Relaxed structures: Ir(001) on TiN(110) (rock salt structure)

The metal film is strained to fit the substrate, and the learned potential PET-MAD placed it. DFT then relaxed the substrate's upper half and the film's two nearest planes, with the rest of the film rigid.

The substrate's slab alone (36 N and 36 Ti atoms), relaxed in r2SCAN+rVV10:
72
Lattice="5.9753 0 0 0 12.6754 0 0 0 26.2174" pbc="T T F"
N 1.494 0.001 5.5
N 4.481 0.001 5.5
N 1.494 4.226 5.5
N 4.481 4.226 5.5
N 1.494 8.451 5.5
N 4.481 8.451 5.5
Ti 1.494 2.112 5.639
Ti 4.481 2.112 5.639
Ti 1.494 6.337 5.639
Ti 4.481 6.337 5.639
Ti 1.494 10.562 5.639
Ti 4.481 10.562 5.639
Ti 2.987 0 6.859
Ti 5.974 0 6.859
N 0 2.112 6.949
N 2.987 2.112 6.949
Ti 2.987 4.225 6.859
Ti 5.974 4.225 6.859
N 0 6.338 6.949
N 2.987 6.338 6.949
Ti 2.987 8.45 6.859
Ti 5.974 8.45 6.859
N 0 10.563 6.949
N 2.987 10.563 6.949
N 1.494 0 8.447
N 4.481 0 8.447
Ti 1.494 2.113 8.447
Ti 4.481 2.113 8.447
N 1.494 4.225 8.447
N 4.481 4.225 8.447
Ti 1.494 6.338 8.447
Ti 4.481 6.338 8.447
N 1.494 8.45 8.447
N 4.481 8.45 8.447
Ti 1.494 10.563 8.447
Ti 4.481 10.563 8.447
N 0 2.112 9.947
N 2.988 2.112 9.947
N 0 6.338 9.947
N 2.988 6.338 9.947
N 0 10.563 9.947
N 2.988 10.563 9.947
Ti 0 0 9.973
Ti 2.988 0 9.973
Ti 0 4.225 9.973
Ti 2.988 4.225 9.973
Ti 0 8.45 9.973
Ti 2.988 8.45 9.973
N 1.494 -0.001 11.46
N 4.481 -0.001 11.46
Ti 1.494 2.112 11.542
Ti 4.481 2.112 11.542
N 1.494 4.224 11.46
N 4.481 4.224 11.46
Ti 1.494 6.337 11.542
Ti 4.481 6.337 11.542
N 1.494 8.45 11.46
N 4.481 8.45 11.46
Ti 1.494 10.562 11.542
Ti 4.481 10.562 11.542
Ti 0 -0.001 12.769
Ti 2.987 -0.001 12.769
Ti 0 4.224 12.769
Ti 2.987 4.224 12.769
Ti 0 8.45 12.769
Ti 2.987 8.45 12.769
N 0 2.112 12.899
N 2.987 2.112 12.899
N 0 6.337 12.899
N 2.987 6.337 12.899
N 0 10.562 12.899
N 2.987 10.562 12.899

The strained film alone (40 Ir atoms), relaxed in r2SCAN+rVV10:
40
Lattice="5.9753 0 0 0 12.6754 0 0 0 26.2174" pbc="T T F"
Ir 3.081 0.667 15.258
Ir 5.471 1.935 15.258
Ir 1.886 3.202 15.258
Ir 4.276 4.47 15.258
Ir 0.691 5.737 15.258
Ir 3.081 7.005 15.258
Ir 5.471 8.272 15.258
Ir 1.886 9.54 15.258
Ir 4.276 10.807 15.258
Ir 0.691 12.075 15.258
Ir 4.875 0.034 17.05
Ir 1.289 1.301 17.05
Ir 3.68 2.569 17.05
Ir 0.094 3.836 17.05
Ir 2.485 5.104 17.05
Ir 4.875 6.371 17.05
Ir 1.289 7.639 17.05
Ir 3.68 8.906 17.05
Ir 0.094 10.174 17.05
Ir 2.485 11.442 17.05
Ir 3.082 0.668 18.962
Ir 5.473 1.936 18.962
Ir 1.887 3.204 18.962
Ir 4.277 4.471 18.962
Ir 0.692 5.739 18.962
Ir 3.082 7.006 18.962
Ir 5.473 8.274 18.962
Ir 1.887 9.541 18.962
Ir 4.277 10.809 18.962
Ir 0.692 12.076 18.962
Ir 4.875 0.035 20.88
Ir 1.29 1.302 20.88
Ir 3.68 2.57 20.88
Ir 0.095 3.837 20.88
Ir 2.485 5.105 20.88
Ir 4.875 6.372 20.88
Ir 1.29 7.64 20.88
Ir 3.68 8.908 20.88
Ir 0.095 10.175 20.88
Ir 2.485 11.443 20.88
